Relaxed structures from a DFT study of W on Mo's site beside an adatom of H in free-standing monolayer 2H-MoS2

They can include metastable forms and reference structures, such as a clean host or a free molecule. Learned potentials proposed many of the starting structures, and made any amorphous part.

A slab (HMo35S72W, charge -1), relaxed in rev-vdW-DF2:
109
Lattice="19.0201 0 0 -9.5101 16.4719 0 0 0 19" pbc="T T F"
S 12.654 1.815 7.326
S 14.265 4.606 7.325
S -0.02 1.829 7.427
S 3.169 1.828 7.389
S 6.336 1.826 7.377
S 9.499 1.823 7.36
S 15.879 1.813 7.409
S -1.585 4.544 7.415
S 1.576 4.568 7.398
S 4.748 4.574 7.385
S 7.918 4.575 7.369
S 11.088 4.579 7.351
S -3.163 7.318 7.378
S -0.005 7.306 7.398
S 3.165 7.319 7.39
S 6.335 7.324 7.381
S 9.507 7.327 7.369
S 12.68 7.334 7.36
S -4.751 10.071 7.377
S -1.582 10.065 7.386
S 1.585 10.066 7.392
S 4.754 10.072 7.39
S 7.923 10.072 7.385
S 11.096 10.072 7.377
S -6.341 12.815 7.385
S -3.169 12.811 7.383
S 0.003 12.809 7.386
S 3.181 12.823 7.398
S 6.342 12.823 7.398
S 9.511 12.813 7.389
S -7.931 15.56 7.398
S -4.758 15.556 7.385
S -1.587 15.551 7.377
S 1.592 15.552 7.379
S 4.782 15.572 7.415
S 7.916 15.574 7.427
Mo 14.24 2.761 8.828
Mo 9.509 0 8.938
Mo 12.677 0.018 8.941
Mo 7.926 2.743 8.937
Mo 11.09 2.742 8.912
Mo 6.34 5.49 8.944
Mo 9.508 5.491 8.928
Mo 12.68 5.496 8.912
Mo 15.832 5.484 8.94
Mo -4.755 8.237 8.938
Mo 7.925 8.236 8.944
Mo 11.097 8.236 8.937
Mo -6.337 10.981 8.947
Mo -3.169 10.981 8.95
Mo -1.584 13.726 8.95
Mo -3.168 16.469 8.947
Mo 3.177 0 8.96
Mo 15.868 0.031 9.032
Mo 1.6 2.741 8.967
Mo 4.76 2.742 8.952
Mo 17.417 2.713 9.032
Mo -0.002 5.479 8.972
Mo 3.168 5.488 8.958
Mo -1.589 8.237 8.955
Mo 1.582 8.234 8.959
Mo 4.754 8.237 8.953
Mo -0.001 10.982 8.956
Mo 3.17 10.985 8.959
Mo 6.341 10.984 8.958
Mo 9.515 10.979 8.952
Mo -7.922 13.72 8.96
Mo -4.753 13.725 8.951
Mo 1.582 13.73 8.955
Mo 4.764 13.734 8.972
Mo 7.936 13.715 8.967
W -9.499 16.465 8.986
S 3.189 1.827 10.532
S 6.351 1.829 10.513
S 9.522 1.834 10.5
S 12.713 1.862 10.475
S 14.255 4.532 10.476
S -1.605 4.592 10.543
S 1.59 4.572 10.535
S 4.762 4.575 10.518
S 7.933 4.575 10.503
S 11.101 4.572 10.479
S -3.183 7.312 10.51
S -0.007 7.321 10.526
S 3.17 7.32 10.523
S 6.344 7.318 10.514
S 9.515 7.314 10.503
S 12.683 7.309 10.5
S -4.755 10.06 10.513
S -1.589 10.067 10.523
S 1.583 10.067 10.524
S 4.755 10.066 10.523
S 7.929 10.061 10.517
S 11.101 10.057 10.513
S -6.333 12.804 10.521
S -3.168 12.81 10.518
S -0.003 12.815 10.523
S 3.167 12.817 10.526
S 6.346 12.808 10.535
S 9.522 12.796 10.531
S -7.907 15.546 10.54
S -4.745 15.554 10.521
S -1.579 15.56 10.513
S 1.587 15.573 10.51
S 4.731 15.565 10.543
S 0.031 1.819 10.56
S 7.95 15.535 10.559
S 16.003 1.741 10.785
H 16.985 1.172 11.675
